Relaxed structures: R3m NiS(02-21) on F-43m CdS(110)

3 cells of NiS(02-21) on 4 of CdS(110), with [10-1-2] along [001]; the film is strained by +1.1% and −1.5% in the plane and +0.5% along its normal. The learned potential PET-MAD placed the film on the substrate, for up to three pairs of terminations. DFT then relaxed up to 6 Å on each side of the interface, with the rest of the substrate held and the rest of the film rigid, and the same atoms of each slab alone.

The interface (44 Cd, 45 Ni and 89 S atoms), relaxed in r2SCAN+rVV10:
178
Lattice="0 5.862 0 -16.5803 0 0 0 0 48" pbc="T T F"
S -14.5 1.59 7.154
S -10.355 1.59 7.154
S -6.21 1.59 7.154
S -2.065 1.59 7.154
Cd -16.574 0.443 7.803
Cd -12.428 0.443 7.803
Cd -8.283 0.443 7.803
Cd -4.138 0.443 7.803
Cd -14.503 2.965 9.251
Cd -10.358 2.965 9.251
Cd -6.213 2.965 9.251
Cd -2.067 2.965 9.251
S -16.575 4.418 9.42
S -12.43 4.418 9.42
S -8.285 4.418 9.42
S -4.14 4.418 9.42
S -14.504 1.511 11.392
S -10.359 1.511 11.392
S -6.214 1.511 11.392
S -2.069 1.511 11.392
Cd -16.577 0.048 11.486
Cd -12.432 0.048 11.486
Cd -8.287 0.048 11.486
Cd -4.142 0.048 11.486
Cd -14.508 2.931 13.496
Cd -10.363 2.931 13.496
Cd -6.218 2.931 13.496
Cd -2.072 2.931 13.496
S -12.435 4.396 13.496
S -8.29 4.396 13.496
S -4.145 4.396 13.496
S 0 4.396 13.496
Cd -12.435 0 15.569
Cd -8.29 0 15.569
Cd -4.145 0 15.569
Cd 0 0 15.569
S -14.508 1.466 15.569
S -10.363 1.466 15.569
S -6.218 1.466 15.569
S -2.072 1.466 15.569
Cd -14.508 2.931 17.641
Cd -10.363 2.931 17.641
Cd -6.218 2.931 17.641
Cd -2.072 2.931 17.641
S -12.435 4.396 17.641
S -8.29 4.396 17.641
S -4.145 4.396 17.641
S 0 4.396 17.641
Cd -12.435 0 19.714
Cd -8.29 0 19.714
Cd -4.145 0 19.714
Cd 0 0 19.714
S -14.508 1.466 19.714
S -10.363 1.466 19.714
S -6.218 1.466 19.714
S -2.072 1.466 19.714
Cd -14.508 2.931 21.786
Cd -10.363 2.931 21.786
Cd -6.218 2.931 21.786
Cd -2.072 2.931 21.786
S -12.435 4.396 21.786
S -8.29 4.396 21.786
S -4.145 4.396 21.786
S 0 4.396 21.786
Cd -0.065 0.026 23.826
Cd -12.449 0.061 23.791
Cd -8.299 0.082 23.779
S -6.173 1.435 23.81
S -14.541 1.465 23.864
S -10.378 1.505 23.865
S -2.088 1.534 23.925
Cd -4.08 5.835 23.887
Cd -6.252 2.966 25.806
S -16.576 4.325 25.839
S -12.422 4.422 25.829
S -8.283 4.459 25.809
Cd -14.459 2.956 25.916
Cd -10.32 3.018 25.909
S -4.176 4.371 25.981
Cd -2.099 2.913 26.153
Cd -16.398 0.149 27.645
Cd -12.414 0.046 27.796
S -6.519 1.537 27.849
S -2.144 1.098 27.9
Cd -8.494 5.83 27.896
S -10.413 1.602 27.961
Cd -4.46 5.845 28.019
S -14.392 1.636 28.064
S -1.016 3.48 29.595
Ni -6.529 2.755 29.693
S -9.782 4.237 29.657
Ni -1.358 1.438 30.023
S -4.51 2.263 30.138
S -6.509 4.881 30.069
Ni -10.558 2.179 30.16
Ni -11.801 4.427 30.179
S -16.021 0.271 30.323
S -12.21 0.657 30.404
Ni -14.298 1.662 30.504
Ni -4.642 0.112 30.699
Ni -2.899 3.71 30.712
Ni -15.795 4.002 30.698
Ni -8.511 5.62 30.776
S -8.039 1.87 31.031
S -13.624 3.742 31.039
S -2.537 5.84 31.113
Ni -5.264 3.759 31.711
Ni -16.362 1.747 31.91
Ni -10.846 0.08 32.072
S -10.754 2.258 32.378
S -14.37 1.223 32.718
S -3.405 3.165 32.8
S -16.354 3.757 32.804
S -8.975 5.16 32.828
S -5.27 5.723 32.819
Ni -7.296 0.851 33.04
Ni -8.739 2.92 33.034
Ni -3.197 0.914 33.087
Ni -12.826 2.859 33.059
Ni -1.776 4.732 33.069
Ni -14.292 4.839 33.054
S -6.549 2.908 33.505
S -1.009 0.905 33.567
S -12.102 4.927 33.589
Ni -9.358 0.862 34.412
Ni -14.93 2.841 34.38
Ni -3.875 4.787 34.399
S -7.413 0.322 35.244
S -3.735 0.992 35.248
S -12.94 2.276 35.244
S -9.262 2.946 35.248
S -1.886 4.23 35.244
S -14.789 4.9 35.248
Ni -12.741 0.059 35.556
Ni -5.768 1.915 35.555
Ni -1.687 2.013 35.556
Ni -11.294 3.869 35.555
Ni -7.214 3.967 35.556
Ni -0.241 5.823 35.555
S -10.585 0.044 36.082
S -16.112 1.998 36.082
S -5.059 3.952 36.082
Ni -7.898 1.944 36.814
Ni -13.425 3.898 36.814
Ni -2.371 5.852 36.814
S -13.292 0.075 37.739
S -5.93 1.387 37.736
S -2.238 2.029 37.739
S -11.457 3.341 37.736
S -7.765 3.983 37.739
S -0.404 5.295 37.736
Ni -15.328 0.972 38.085
Ni -11.291 1.124 38.085
Ni -4.274 2.926 38.085
Ni -0.238 3.078 38.085
Ni -9.801 4.88 38.085
Ni -5.764 5.032 38.085
S -9.129 1.075 38.436
S -14.656 3.029 38.436
S -3.602 4.983 38.436
Ni -0.859 1.06 39.402
Ni -6.386 3.014 39.402
Ni -11.913 4.968 39.402
Ni -8.283 0.13 40.231
Ni -4.21 0.228 40.234
Ni -13.809 2.084 40.231
Ni -9.737 2.182 40.234
Ni -2.756 4.038 40.231
Ni -15.264 4.136 40.234
S -15.441 0.454 40.293
S -11.813 1.19 40.297
S -4.387 2.408 40.293
S -0.76 3.144 40.297
S -9.914 4.362 40.293
S -6.287 5.098 40.297
S -2.185 0.123 40.878
S -7.712 2.077 40.878
S -13.239 4.031 40.878

The strained slab of R3m NiS(02-21) alone (45 Ni and 45 S atoms), relaxed in r2SCAN+rVV10:
90
Lattice="0 5.862 0 -16.5803 0 0 0 0 25.6" pbc="T T F"
S -4.11 1.928 7.1
S -0.871 3.225 7.122
S -9.807 3.873 7.166
S -12.077 0.709 7.726
Ni -1.366 1.271 7.7
Ni -11.75 4.395 7.734
S -6.481 4.527 7.703
S -15.926 0.31 7.75
Ni -6.071 2.349 7.762
Ni -4.709 0.158 8.248
Ni -10.106 2.011 8.245
Ni -2.784 3.416 8.159
Ni -8.532 5.332 8.176
Ni -14.106 1.579 8.287
Ni -15.752 3.986 8.253
S -7.917 1.548 8.527
S -13.573 3.705 8.589
S -2.542 5.566 8.611
Ni -16.318 1.732 9.421
Ni -10.883 5.825 9.435
Ni -5.389 3.89 9.486
S -10.76 1.937 10.343
S -3.452 3.112 10.254
S -16.357 3.746 10.349
S -8.999 5.094 10.317
S -14.44 1.173 10.39
S -5.267 5.856 10.358
Ni -7.348 0.842 10.625
Ni -3.243 0.909 10.635
Ni -12.849 2.784 10.627
Ni -8.794 2.897 10.646
Ni -1.817 4.699 10.609
Ni -14.31 4.795 10.614
S -1.041 0.89 11.091
S -6.617 2.929 11.105
S -12.127 4.87 11.108
Ni -3.912 4.782 11.935
Ni -9.438 0.882 11.952
Ni -14.961 2.828 11.975
S -7.444 0.312 12.816
S -3.767 0.983 12.821
S -12.971 2.266 12.816
S -9.294 2.937 12.821
S -1.918 4.221 12.816
S -14.82 4.891 12.821
Ni -12.773 0.05 13.129
Ni -5.799 1.905 13.127
Ni -1.719 2.003 13.129
Ni -11.326 3.86 13.127
Ni -7.246 3.958 13.129
Ni -0.272 5.814 13.127
S -10.617 0.035 13.654
S -16.144 1.989 13.654
S -5.09 3.943 13.654
Ni -7.93 1.934 14.387
Ni -13.456 3.888 14.387
Ni -2.403 5.842 14.387
S -13.323 0.066 15.312
S -5.962 1.378 15.308
S -2.269 2.02 15.312
S -11.489 3.332 15.308
S -7.796 3.974 15.312
S -0.435 5.286 15.308
Ni -15.359 0.962 15.657
Ni -11.322 1.115 15.657
Ni -4.306 2.916 15.657
Ni -0.269 3.069 15.657
Ni -9.832 4.87 15.657
Ni -5.796 5.023 15.657
S -9.161 1.066 16.008
S -14.687 3.02 16.008
S -3.634 4.974 16.008
Ni -0.891 1.05 16.975
Ni -6.418 3.004 16.975
Ni -11.944 4.958 16.975
Ni -8.314 0.121 17.803
Ni -4.242 0.219 17.806
Ni -13.841 2.075 17.803
Ni -9.768 2.173 17.806
Ni -2.787 4.029 17.803
Ni -15.295 4.127 17.806
S -15.472 0.445 17.866
S -11.845 1.181 17.87
S -4.419 2.399 17.866
S -0.791 3.135 17.87
S -9.946 4.353 17.866
S -6.318 5.089 17.87
S -2.217 0.114 18.45
S -7.743 2.068 18.45
S -13.27 4.022 18.45
